Relaxed structures from a DFT study of an adlayer of CHC on Mo/Si-terminated tetragonal MoSi2(110)

They can include metastable forms and reference structures, such as a clean host or a free molecule. Learned potentials proposed many of the starting structures, and made any amorphous part.

A slab (C14H7Mo28Si56), relaxed in rev-vdW-DF2 with the first 42 atoms held:
105
Lattice="12.0174 0 0 -6.0044 10.4182 0 0 0 25" pbc="T T F"
Si 10.746 0.245 6
Mo 8.155 0.744 6
Si 5.564 1.243 6
Si 3.021 1.733 6
Mo 0.43 2.232 6
Si 9.857 2.732 6
Si 7.314 3.222 6
Mo 4.723 3.721 6
Si 2.132 4.22 6
Si -0.411 4.71 6
Mo -3.002 5.209 6
Si 6.424 5.708 6
Si 3.881 6.198 6
Mo 1.29 6.697 6
Si -1.301 7.197 6
Si -3.844 7.686 6
Mo 5.583 8.186 6
Si 2.992 8.685 6
Si 0.449 9.175 6
Mo -2.142 9.674 6
Si -4.733 10.173 6
Mo 0 0 8.274
Si 9.426 0.499 8.274
Si 6.884 0.989 8.274
Mo 4.293 1.488 8.274
Si 1.702 1.988 8.274
Si -0.841 2.477 8.274
Mo 8.585 2.977 8.274
Si 5.994 3.476 8.274
Si 3.451 3.966 8.274
Mo 0.86 4.465 8.274
Si -1.731 4.964 8.274
Si 7.744 5.454 8.274
Mo 5.153 5.953 8.274
Si 2.562 6.452 8.274
Si 0.019 6.942 8.274
Mo -2.572 7.441 8.274
Si 6.854 7.941 8.274
Si 4.312 8.431 8.274
Mo 1.721 8.93 8.274
Si -0.871 9.429 8.274
Si -3.413 9.919 8.274
Si 10.757 0.245 10.52
Mo 8.149 0.736 10.515
Si 5.594 1.212 10.547
Si 3.023 1.769 10.519
Mo 0.435 2.225 10.511
Si 9.881 2.714 10.537
Si 7.324 3.227 10.521
Mo 4.735 3.712 10.493
Si -0.399 4.703 10.536
Mo 9.016 5.18 10.493
Si 6.43 5.72 10.549
Mo 1.265 6.695 10.488
Si -1.294 7.17 10.538
Mo 5.553 8.187 10.497
Si 2.161 4.253 10.554
Si 3.843 6.208 10.642
Si -3.885 7.681 10.635
Si 2.985 8.629 10.568
Si 0.44 9.161 10.589
Mo -2.135 9.672 10.588
Si -4.728 10.117 10.582
Si 9.457 0.629 12.64
Si 6.059 3.575 12.624
Mo 4.359 1.585 12.733
Si 1.752 2.13 12.676
Mo 8.622 2.997 12.743
Mo 0.856 4.442 12.748
Si -1.659 5.042 12.674
Mo -2.554 7.403 12.734
Mo 0.025 0.063 12.805
Mo 5.175 5.929 12.766
Si 4.37 8.626 12.769
Mo 1.762 8.959 12.82
Si -3.436 10.196 12.81
Si 7.67 5.654 12.941
Si 0.004 7.052 12.88
Si 3.382 4.181 12.991
Si -0.832 9.578 12.972
Si 6.886 1.11 13.081
Si -0.855 2.611 13.059
Si 2.886 6.896 13.804
Si 7.144 8.371 13.801
C 0.46 5.852 14.218
C -3.158 8.928 14.222
C 4.03 3.118 14.329
C 8.314 4.606 14.296
C 4.605 7.398 14.253
C -1.761 8.699 14.375
C 7.332 0.002 14.469
C -0.438 1.521 14.458
C 1.78 5.587 14.598
C 5.957 7.123 14.592
C 4.493 1.995 14.82
C 8.754 3.5 14.833
C -0.04 0.382 14.943
C 1.738 9.279 14.95
H -1.286 8.172 15.212
H 2.055 4.995 15.477
H 6.232 6.514 15.462
H 4.816 1.587 15.776
H 9.081 3.121 15.798
H 1.952 8.854 15.929
H -5.842 10.357 15.915

A slab (C14H7Mo28Si56), relaxed in rev-vdW-DF2 with the first 42 atoms held:
105
Lattice="12.0174 0 0 -6.0044 10.4182 0 0 0 25" pbc="T T F"
Si 10.746 0.245 6
Mo 8.155 0.744 6
Si 5.564 1.243 6
Si 3.021 1.733 6
Mo 0.43 2.232 6
Si 9.857 2.732 6
Si 7.314 3.222 6
Mo 4.723 3.721 6
Si 2.132 4.22 6
Si -0.411 4.71 6
Mo -3.002 5.209 6
Si 6.424 5.708 6
Si 3.881 6.198 6
Mo 1.29 6.697 6
Si -1.301 7.197 6
Si -3.844 7.686 6
Mo 5.583 8.186 6
Si 2.992 8.685 6
Si 0.449 9.175 6
Mo -2.142 9.674 6
Si -4.733 10.173 6
Mo 0 0 8.274
Si 9.426 0.499 8.274
Si 6.884 0.989 8.274
Mo 4.293 1.488 8.274
Si 1.702 1.988 8.274
Si -0.841 2.477 8.274
Mo 8.585 2.977 8.274
Si 5.994 3.476 8.274
Si 3.451 3.966 8.274
Mo 0.86 4.465 8.274
Si -1.731 4.964 8.274
Si 7.744 5.454 8.274
Mo 5.153 5.953 8.274
Si 2.562 6.452 8.274
Si 0.019 6.942 8.274
Mo -2.572 7.441 8.274
Si 6.854 7.941 8.274
Si 4.312 8.431 8.274
Mo 1.721 8.93 8.274
Si -0.871 9.429 8.274
Si -3.413 9.919 8.274
Si 10.787 0.235 10.477
Mo 8.161 0.747 10.504
Si 5.536 1.266 10.49
Si 2.997 1.75 10.526
Mo 0.433 2.234 10.508
Mo 4.728 3.719 10.483
Si 2.135 4.246 10.516
Mo 9.008 5.178 10.528
Si 6.413 5.693 10.546
Mo 1.252 6.688 10.485
Si -1.298 7.181 10.55
Mo 5.554 8.173 10.507
Si 9.874 2.733 10.572
Si 7.298 3.237 10.597
Si -0.41 4.689 10.56
Si 3.84 6.205 10.638
Si -3.863 7.698 10.616
Si 2.985 8.604 10.574
Si 0.419 9.147 10.569
Mo -2.13 9.694 10.583
Si -4.711 10.12 10.597
Si 9.567 0.513 12.581
Si 6.785 1.013 12.585
Si 3.431 4.122 12.64
Si 1.732 2.076 12.723
Mo -2.534 7.418 12.719
Mo 0.023 0.029 12.755
Mo 4.315 1.587 12.762
Mo 0.842 4.415 12.776
Si -1.653 5.06 12.793
Si 7.648 5.739 12.781
Mo 5.158 5.908 12.785
Si 4.376 8.6 12.793
Mo 1.764 9.043 12.762
Mo 8.557 2.79 12.918
Si 0.045 7.066 12.882
Si -3.41 10.194 12.868
Si -0.824 9.499 13.091
Si -0.808 2.533 13.204
Si 6.009 3.562 13.215
Si 2.854 6.929 13.841
Si 7.117 8.359 13.821
C 8.124 0.608 13.976
C 8.865 4.833 13.956
C 0.451 5.832 14.24
C 4.598 7.377 14.273
C -3.205 8.924 14.265
C -1.821 8.668 14.461
C -0.402 1.412 14.595
C 5.169 2.647 14.566
C 1.767 5.597 14.629
C 5.946 7.096 14.622
C 8.641 3.715 14.728
C 2.053 9.974 14.783
C 4.469 1.603 14.903
C -0.105 0.227 14.994
H -1.388 8.079 15.279
H 2.07 4.972 15.477
H 6.213 6.492 15.498
H 4.181 1.038 15.786
H 8.53 3.511 15.795
H 2.281 9.757 15.827
H 6.013 10.067 15.907

A slab (C16H8Mo28Si56), relaxed in rev-vdW-DF2 with the first 42 atoms held:
108
Lattice="12.0174 0 0 -6.0044 10.4182 0 0 0 25" pbc="T T F"
Si 10.746 0.245 6
Mo 8.155 0.744 6
Si 5.564 1.243 6
Si 3.021 1.733 6
Mo 0.43 2.232 6
Si 9.857 2.732 6
Si 7.314 3.222 6
Mo 4.723 3.721 6
Si 2.132 4.22 6
Si -0.411 4.71 6
Mo -3.002 5.209 6
Si 6.424 5.708 6
Si 3.881 6.198 6
Mo 1.29 6.697 6
Si -1.301 7.197 6
Si -3.844 7.686 6
Mo 5.583 8.186 6
Si 2.992 8.685 6
Si 0.449 9.175 6
Mo -2.142 9.674 6
Si -4.733 10.173 6
Mo 0 0 8.274
Si 9.426 0.499 8.274
Si 6.884 0.989 8.274
Mo 4.293 1.488 8.274
Si 1.702 1.988 8.274
Si -0.841 2.477 8.274
Mo 8.585 2.977 8.274
Si 5.994 3.476 8.274
Si 3.451 3.966 8.274
Mo 0.86 4.465 8.274
Si -1.731 4.964 8.274
Si 7.744 5.454 8.274
Mo 5.153 5.953 8.274
Si 2.562 6.452 8.274
Si 0.019 6.942 8.274
Mo -2.572 7.441 8.274
Si 6.854 7.941 8.274
Si 4.312 8.431 8.274
Mo 1.721 8.93 8.274
Si -0.871 9.429 8.274
Si -3.413 9.919 8.274
Mo 8.181 0.744 10.501
Si 3.032 1.705 10.515
Mo 0.418 2.231 10.521
Si 9.846 2.745 10.504
Mo 4.712 3.691 10.548
Mo -2.992 5.209 10.466
Si -3.818 7.672 10.54
Mo 5.583 8.2 10.532
Si 3.003 8.685 10.517
Mo -2.143 9.66 10.497
Si 10.757 0.244 10.56
Si 5.596 1.229 10.565
Si 7.308 3.245 10.587
Si 2.139 4.242 10.611
Si -0.417 4.716 10.55
Si 6.442 5.669 10.614
Si 3.866 6.169 10.557
Mo 1.282 6.706 10.573
Si -1.283 7.184 10.573
Si 0.453 9.195 10.558
Si -4.716 10.16 10.581
Si 1.769 1.969 12.632
Si 9.407 0.514 12.749
Mo 4.265 1.41 12.735
Mo 8.584 2.994 12.74
Si -1.825 4.973 12.692
Mo 5.126 6.001 12.726
Si 6.913 7.702 12.675
Mo 1.751 8.996 12.734
Si -0.904 9.397 12.715
Si -0.997 2.525 12.759
Si 5.977 3.245 12.773
Mo 0.842 4.383 12.804
Mo -2.587 7.477 12.809
Si 4.229 8.44 12.801
Mo 0.046 0.04 12.888
Si 2.633 6.498 12.903
Si 0.001 7.104 12.979
Si 3.39 3.884 13.139
Si 6.827 0.884 13.22
Si -3.412 9.841 13.258
Si 7.512 5.019 13.809
C 5.799 8.925 14.114
C 0.196 1.582 14.151
C 5.807 4.454 14.229
C 1.681 5.682 14.281
C 5.502 7.619 14.336
C 0.08 2.918 14.389
C 0.347 5.974 14.436
C 4.442 4.714 14.476
C 3.331 0.388 14.633
C 7.621 1.804 14.58
C -3.471 6.343 14.557
C 1.588 8.918 14.823
C 4.082 1.371 14.969
C 8.384 2.73 15.02
C -2.828 7.388 14.97
H -0.348 5.698 15.237
H -0.333 3.377 15.299
H 4.035 5.276 15.323
H 5.396 7.132 15.315
H 4.468 1.945 15.804
H 8.79 3.152 15.932
H -2.583 7.942 15.873
C 1.478 8.896 16.05
H 1.409 8.88 17.119

A slab (C16H8Mo28Si56), relaxed in rev-vdW-DF2 with the first 42 atoms held:
108
Lattice="12.0174 0 0 -6.0044 10.4182 0 0 0 25" pbc="T T F"
Si 10.746 0.245 6
Mo 8.155 0.744 6
Si 5.564 1.243 6
Si 3.021 1.733 6
Mo 0.43 2.232 6
Si 9.857 2.732 6
Si 7.314 3.222 6
Mo 4.723 3.721 6
Si 2.132 4.22 6
Si -0.411 4.71 6
Mo -3.002 5.209 6
Si 6.424 5.708 6
Si 3.881 6.198 6
Mo 1.29 6.697 6
Si -1.301 7.197 6
Si -3.844 7.686 6
Mo 5.583 8.186 6
Si 2.992 8.685 6
Si 0.449 9.175 6
Mo -2.142 9.674 6
Si -4.733 10.173 6
Mo 0 0 8.274
Si 9.426 0.499 8.274
Si 6.884 0.989 8.274
Mo 4.293 1.488 8.274
Si 1.702 1.988 8.274
Si -0.841 2.477 8.274
Mo 8.585 2.977 8.274
Si 5.994 3.476 8.274
Si 3.451 3.966 8.274
Mo 0.86 4.465 8.274
Si -1.731 4.964 8.274
Si 7.744 5.454 8.274
Mo 5.153 5.953 8.274
Si 2.562 6.452 8.274
Si 0.019 6.942 8.274
Mo -2.572 7.441 8.274
Si 6.854 7.941 8.274
Si 4.312 8.431 8.274
Mo 1.721 8.93 8.274
Si -0.871 9.429 8.274
Si -3.413 9.919 8.274
Mo 8.171 0.74 10.529
Si 3.032 1.704 10.515
Mo 0.411 2.227 10.545
Si 9.845 2.744 10.526
Mo -2.978 5.211 10.47
Si 3.891 6.189 10.55
Mo 1.292 6.71 10.506
Si -3.808 7.674 10.535
Mo 5.572 8.204 10.523
Si 2.984 8.688 10.503
Mo -2.138 9.662 10.498
Si 10.758 0.24 10.565
Si 5.591 1.235 10.573
Si 7.313 3.25 10.604
Mo 4.705 3.708 10.573
Si 2.143 4.241 10.585
Si -0.411 4.72 10.567
Si -1.273 7.192 10.56
Si 0.439 9.185 10.555
Si -4.713 10.163 10.575
Si 6.45 5.672 10.659
Si 1.777 2.019 12.649
Si 6.938 7.784 12.626
Mo 4.257 1.425 12.732
Si -1.87 4.998 12.709
Si 2.56 6.438 12.713
Si 4.187 8.448 12.748
Mo 1.733 8.911 12.743
Si -0.891 9.366 12.728
Si 9.416 0.5 12.754
Si -0.977 2.561 12.811
Mo 8.586 2.998 12.775
Si 5.972 3.261 12.81
Mo 0.834 4.482 12.787
Mo 5.154 6.048 12.793
Mo -2.549 7.481 12.801
Si 0.051 6.964 12.936
Mo -5.957 10.39 12.902
Si 3.382 3.92 13.115
Si 6.801 0.847 13.163
Si -3.384 9.837 13.256
Si 7.476 5.049 13.843
C 0.314 1.533 14.108
C 5.655 8.888 14.145
C 5.768 4.481 14.279
C 0.252 2.882 14.364
C 5.062 7.685 14.384
C 7.597 1.739 14.543
C 4.393 4.739 14.486
C 0.57 5.696 14.525
C 3.344 0.383 14.638
C -3.472 6.369 14.555
C 1.815 8.947 14.842
C 4.075 1.381 14.97
C 8.335 2.655 15.038
C -2.794 7.384 14.977
H -0.024 3.323 15.331
H 3.96 5.271 15.343
H 4.455 7.461 15.274
C 0.327 6.243 15.609
H 4.461 1.958 15.802
H -2.543 7.946 15.872
H 8.716 3.065 15.965
C 1.892 9.012 16.07
H 0.181 6.775 16.528
H 1.97 9.104 17.135

A slab (C16H8Mo28Si56), relaxed in rev-vdW-DF2 with the first 42 atoms held:
108
Lattice="12.0174 0 0 -6.0044 10.4182 0 0 0 25" pbc="T T F"
Si 10.746 0.245 6
Mo 8.155 0.744 6
Si 5.564 1.243 6
Si 3.021 1.733 6
Mo 0.43 2.232 6
Si 9.857 2.732 6
Si 7.314 3.222 6
Mo 4.723 3.721 6
Si 2.132 4.22 6
Si -0.411 4.71 6
Mo -3.002 5.209 6
Si 6.424 5.708 6
Si 3.881 6.198 6
Mo 1.29 6.697 6
Si -1.301 7.197 6
Si -3.844 7.686 6
Mo 5.583 8.186 6
Si 2.992 8.685 6
Si 0.449 9.175 6
Mo -2.142 9.674 6
Si -4.733 10.173 6
Mo 0 0 8.274
Si 9.426 0.499 8.274
Si 6.884 0.989 8.274
Mo 4.293 1.488 8.274
Si 1.702 1.988 8.274
Si -0.841 2.477 8.274
Mo 8.585 2.977 8.274
Si 5.994 3.476 8.274
Si 3.451 3.966 8.274
Mo 0.86 4.465 8.274
Si -1.731 4.964 8.274
Si 7.744 5.454 8.274
Mo 5.153 5.953 8.274
Si 2.562 6.452 8.274
Si 0.019 6.942 8.274
Mo -2.572 7.441 8.274
Si 6.854 7.941 8.274
Si 4.312 8.431 8.274
Mo 1.721 8.93 8.274
Si -0.871 9.429 8.274
Si -3.413 9.919 8.274
Mo 8.183 0.747 10.5
Si 3.038 1.706 10.516
Mo 0.418 2.221 10.533
Si 9.847 2.744 10.51
Si -0.417 4.713 10.55
Mo -2.989 5.21 10.471
Si -3.812 7.67 10.533
Mo 5.571 8.206 10.526
Si 2.988 8.684 10.498
Si 0.444 9.199 10.547
Mo -2.142 9.659 10.493
Si 10.758 0.242 10.564
Si 5.597 1.234 10.568
Si 7.31 3.246 10.591
Mo 4.712 3.702 10.559
Si 2.14 4.243 10.611
Si 6.443 5.673 10.649
Si 3.876 6.173 10.575
Mo 1.28 6.702 10.571
Si -1.282 7.182 10.566
Si -4.71 10.159 10.56
Si 1.777 1.969 12.636
Si 6.927 7.782 12.613
Mo 4.267 1.419 12.735
Mo 8.587 2.988 12.749
Si -1.821 4.957 12.692
Si 4.182 8.474 12.748
Mo 1.729 8.997 12.71
Si -0.903 9.407 12.715
Si 9.404 0.505 12.751
Si -0.995 2.509 12.779
Si 5.984 3.254 12.782
Mo 0.845 4.376 12.8
Mo 5.153 6.045 12.787
Mo -2.572 7.479 12.822
Si 2.619 6.501 12.897
Mo -5.94 10.389 12.895
Si 0.006 7.115 12.964
Si 3.394 3.884 13.146
Si 6.816 0.882 13.223
Si -3.392 9.842 13.266
Si 7.516 5.025 13.82
C 0.252 1.526 14.144
C 5.81 4.466 14.245
C 5.646 8.891 14.151
C 1.664 5.687 14.281
C 0.109 2.86 14.39
C 0.329 5.979 14.427
C 5.047 7.702 14.406
C 4.441 4.715 14.485
C -3.418 6.329 14.537
C 3.339 0.391 14.645
C 7.614 1.795 14.583
C 1.538 8.914 14.803
C 4.074 1.385 14.978
C 8.373 2.72 15.029
C -2.82 7.403 14.959
H -0.373 5.709 15.224
H -0.282 3.317 15.309
H 4.03 5.248 15.349
H 4.423 7.471 15.281
H 4.458 1.967 15.808
H 8.773 3.143 15.944
H -2.634 7.975 15.865
C 1.392 8.893 16.026
H 1.29 8.882 17.092

A slab (C16H8Mo28Si56), relaxed in rev-vdW-DF2 with the first 42 atoms held:
108
Lattice="12.0174 0 0 -6.0044 10.4182 0 0 0 25" pbc="T T F"
Si 10.746 0.245 6
Mo 8.155 0.744 6
Si 5.564 1.243 6
Si 3.021 1.733 6
Mo 0.43 2.232 6
Si 9.857 2.732 6
Si 7.314 3.222 6
Mo 4.723 3.721 6
Si 2.132 4.22 6
Si -0.411 4.71 6
Mo -3.002 5.209 6
Si 6.424 5.708 6
Si 3.881 6.198 6
Mo 1.29 6.697 6
Si -1.301 7.197 6
Si -3.844 7.686 6
Mo 5.583 8.186 6
Si 2.992 8.685 6
Si 0.449 9.175 6
Mo -2.142 9.674 6
Si -4.733 10.173 6
Mo 0 0 8.274
Si 9.426 0.499 8.274
Si 6.884 0.989 8.274
Mo 4.293 1.488 8.274
Si 1.702 1.988 8.274
Si -0.841 2.477 8.274
Mo 8.585 2.977 8.274
Si 5.994 3.476 8.274
Si 3.451 3.966 8.274
Mo 0.86 4.465 8.274
Si -1.731 4.964 8.274
Si 7.744 5.454 8.274
Mo 5.153 5.953 8.274
Si 2.562 6.452 8.274
Si 0.019 6.942 8.274
Mo -2.572 7.441 8.274
Si 6.854 7.941 8.274
Si 4.312 8.431 8.274
Mo 1.721 8.93 8.274
Si -0.871 9.429 8.274
Si -3.413 9.919 8.274
Mo 8.171 0.74 10.53
Si 3.032 1.703 10.515
Mo 0.411 2.227 10.545
Si 9.845 2.743 10.526
Mo -2.978 5.211 10.471
Si 3.891 6.189 10.549
Mo 1.292 6.71 10.506
Si -3.809 7.674 10.535
Mo 5.572 8.203 10.523
Si 2.985 8.688 10.503
Mo -2.139 9.662 10.498
Si 10.758 0.24 10.565
Si 5.591 1.235 10.573
Si 7.313 3.25 10.604
Mo 4.705 3.707 10.573
Si 2.143 4.241 10.585
Si -0.411 4.72 10.566
Si -1.273 7.192 10.56
Si 0.438 9.184 10.555
Si -4.714 10.163 10.575
Si 6.45 5.672 10.659
Si 1.777 2.019 12.649
Si 6.937 7.784 12.626
Mo 4.256 1.425 12.732
Si -1.87 4.997 12.708
Si 2.56 6.437 12.713
Si 4.186 8.447 12.749
Mo 1.732 8.911 12.743
Si -0.892 9.365 12.728
Si 9.416 0.5 12.754
Si -0.977 2.561 12.812
Mo 8.586 2.997 12.774
Si 5.972 3.261 12.81
Mo 0.834 4.482 12.787
Mo 5.154 6.048 12.793
Mo -2.55 7.48 12.801
Si 0.051 6.963 12.935
Mo -5.958 10.389 12.902
Si 3.381 3.92 13.114
Si 6.801 0.847 13.163
Si -3.385 9.836 13.256
Si 7.476 5.049 13.842
C 0.315 1.532 14.108
C 5.654 8.888 14.145
C 5.768 4.481 14.278
C 0.254 2.881 14.363
C 5.062 7.684 14.384
C 7.595 1.739 14.543
C 4.393 4.738 14.486
C 0.567 5.695 14.524
C 3.343 0.382 14.638
C -3.473 6.369 14.555
C 1.81 8.946 14.842
C 4.076 1.38 14.97
C 8.335 2.654 15.037
C -2.795 7.383 14.977
H -0.019 3.322 15.331
H 3.959 5.269 15.343
H 4.458 7.456 15.274
C 0.319 6.241 15.608
H 4.462 1.957 15.802
H -2.543 7.946 15.872
H 8.717 3.063 15.965
C 1.885 9.008 16.07
H 0.17 6.769 16.528
H 1.957 9.1 17.135

A slab (C18H9Mo28Si56), relaxed in rev-vdW-DF2 with the first 42 atoms held:
111
Lattice="12.0174 0 0 -6.0044 10.4182 0 0 0 25" pbc="T T F"
Si 10.746 0.245 6
Mo 8.155 0.744 6
Si 5.564 1.243 6
Si 3.021 1.733 6
Mo 0.43 2.232 6
Si 9.857 2.732 6
Si 7.314 3.222 6
Mo 4.723 3.721 6
Si 2.132 4.22 6
Si -0.411 4.71 6
Mo -3.002 5.209 6
Si 6.424 5.708 6
Si 3.881 6.198 6
Mo 1.29 6.697 6
Si -1.301 7.197 6
Si -3.844 7.686 6
Mo 5.583 8.186 6
Si 2.992 8.685 6
Si 0.449 9.175 6
Mo -2.142 9.674 6
Si -4.733 10.173 6
Mo 0 0 8.274
Si 9.426 0.499 8.274
Si 6.884 0.989 8.274
Mo 4.293 1.488 8.274
Si 1.702 1.988 8.274
Si -0.841 2.477 8.274
Mo 8.585 2.977 8.274
Si 5.994 3.476 8.274
Si 3.451 3.966 8.274
Mo 0.86 4.465 8.274
Si -1.731 4.964 8.274
Si 7.744 5.454 8.274
Mo 5.153 5.953 8.274
Si 2.562 6.452 8.274
Si 0.019 6.942 8.274
Mo -2.572 7.441 8.274
Si 6.854 7.941 8.274
Si 4.312 8.431 8.274
Mo 1.721 8.93 8.274
Si -0.871 9.429 8.274
Si -3.413 9.919 8.274
Si 10.772 0.248 10.511
Mo 8.169 0.759 10.514
Si 5.539 1.257 10.505
Mo 0.413 2.194 10.513
Si 7.324 3.27 10.539
Mo 4.759 3.736 10.483
Si -0.466 4.702 10.505
Mo -2.997 5.209 10.542
Mo 1.284 6.681 10.541
Si -1.246 7.207 10.497
Mo 5.549 8.175 10.479
Si 2.974 8.643 10.544
Mo -2.129 9.723 10.502
Si 3.026 1.75 10.563
Si 9.866 2.744 10.607
Si 2.148 4.193 10.596
Si 6.421 5.726 10.631
Si 3.882 6.184 10.631
Si -3.857 7.717 10.594
Si 0.435 9.16 10.576
Si -4.735 10.157 10.559
Si 6.791 0.948 12.608
Si 9.523 0.426 12.707
Si 1.816 2.151 12.66
Si 5.938 3.386 12.663
Mo 0.723 4.374 12.694
Si 7.714 6.036 12.74
Mo -2.422 7.54 12.686
Si 4.375 8.485 12.662
Mo 1.729 9.013 12.722
Si -3.531 9.74 12.653
Mo 8.528 2.84 12.826
Si 2.598 5.893 12.753
Mo 4.264 1.587 12.893
Mo 6.049 10.327 12.876
Mo 5.161 5.946 13.042
Si -0.853 2.5 13.095
Si -1.694 5.083 13.089
Si 0.037 6.892 13.062
Si -0.848 9.412 13.108
C 7.891 4.667 14.02
C 2.436 7.263 14.033
C 8.368 1.362 14.149
C 6.475 4.45 14.242
Si 3.926 3.81 14.278
C 3.86 7.455 14.252
Si 6.393 8.106 14.281
C 8.484 0.034 14.41
C 9.196 4.343 14.431
C 1.14 7.617 14.44
C 4.812 0.098 14.511
C -0.49 1.417 14.514
C 1.485 4.277 14.514
C -3.18 7.639 14.506
C -0.092 0.315 15.045
C 4.459 1.218 15.045
C 5.447 4.467 15.16
C 4.881 7.447 15.177
H 2.868 9.983 15.322
H 9.505 3.87 15.368
C 2.445 4.11 15.399
C -4.137 7.809 15.395
H 0.828 8.098 15.373
H 4.353 1.654 16.034
H -5.906 10.314 16.029
H 5.574 4.839 16.184
H 4.75 7.091 16.207
H 2.46 4.166 16.488
H -4.151 7.746 16.484

A slab (C18H9Mo28Si56), relaxed in rev-vdW-DF2 with the first 42 atoms held:
111
Lattice="12.0174 0 0 -6.0044 10.4182 0 0 0 25" pbc="T T F"
Si 10.746 0.245 6
Mo 8.155 0.744 6
Si 5.564 1.243 6
Si 3.021 1.733 6
Mo 0.43 2.232 6
Si 9.857 2.732 6
Si 7.314 3.222 6
Mo 4.723 3.721 6
Si 2.132 4.22 6
Si -0.411 4.71 6
Mo -3.002 5.209 6
Si 6.424 5.708 6
Si 3.881 6.198 6
Mo 1.29 6.697 6
Si -1.301 7.197 6
Si -3.844 7.686 6
Mo 5.583 8.186 6
Si 2.992 8.685 6
Si 0.449 9.175 6
Mo -2.142 9.674 6
Si -4.733 10.173 6
Mo 0 0 8.274
Si 9.426 0.499 8.274
Si 6.884 0.989 8.274
Mo 4.293 1.488 8.274
Si 1.702 1.988 8.274
Si -0.841 2.477 8.274
Mo 8.585 2.977 8.274
Si 5.994 3.476 8.274
Si 3.451 3.966 8.274
Mo 0.86 4.465 8.274
Si -1.731 4.964 8.274
Si 7.744 5.454 8.274
Mo 5.153 5.953 8.274
Si 2.562 6.452 8.274
Si 0.019 6.942 8.274
Mo -2.572 7.441 8.274
Si 6.854 7.941 8.274
Si 4.312 8.431 8.274
Mo 1.721 8.93 8.274
Si -0.871 9.429 8.274
Si -3.413 9.919 8.274
Mo 8.161 0.737 10.542
Mo 0.437 2.245 10.503
Si 7.348 3.203 10.507
Mo 4.717 3.71 10.529
Si 2.118 4.219 10.493
Si -0.428 4.732 10.541
Si 3.885 6.207 10.546
Mo 1.303 6.689 10.479
Si -3.849 7.69 10.525
Si 3.001 8.682 10.532
Si 10.742 0.252 10.554
Si 5.561 1.224 10.555
Si 3.024 1.725 10.596
Si 9.861 2.714 10.554
Mo 9.011 5.185 10.566
Si 6.416 5.7 10.557
Si -1.271 7.195 10.575
Mo 5.581 8.192 10.575
Si 0.438 9.162 10.552
Mo -2.144 9.691 10.558
Si -4.705 10.19 10.578
Si 6.102 3.492 12.639
Si -0.812 2.466 12.749
Si 3.314 4.059 12.722
Mo 0.858 4.46 12.722
Si 2.509 6.456 12.698
Mo -2.594 7.416 12.705
Mo 1.707 8.886 12.698
Mo 0.024 0.082 12.754
Si 6.866 0.892 12.849
Si 1.68 2.013 12.801
Mo 8.574 2.923 12.807
Mo 5.179 5.869 12.798
Si 6.881 7.929 12.786
Mo 4.356 1.664 12.917
Si -1.659 4.998 12.852
Si 7.678 5.491 12.913
Si 4.18 8.448 12.895
Si -0.84 9.242 12.85
Si 9.537 0.392 12.974
Si -3.549 9.76 13.106
Si -0.047 6.864 13.241
C 4.68 0.018 14.206
C 4.451 3.191 14.184
C 8.558 4.698 14.328
C 5.093 7.696 14.288
C 8.677 1.183 14.393
C 4.365 4.518 14.442
C 3.359 0.253 14.486
C 9.692 4.021 14.466
C 7.627 1.935 14.602
C 6.113 6.946 14.587
C 0.719 7.803 14.608
C 0.964 4.113 14.806
C -2.626 7.485 14.805
C 0.038 0.075 14.856
C 1.49 8.751 14.971
H -1.622 3.72 15.246
H 2.86 0.753 15.321
H 3.859 4.96 15.311
H 6.895 6.801 15.336
H 6.909 2.198 15.375
H 1.897 9.3 15.812
C 1.006 3.84 16.006
C -2.683 7.498 16.035
C 0.073 0.101 16.086
H 1.039 3.633 17.057
H -2.687 7.524 17.106
H 0.092 0.107 17.158
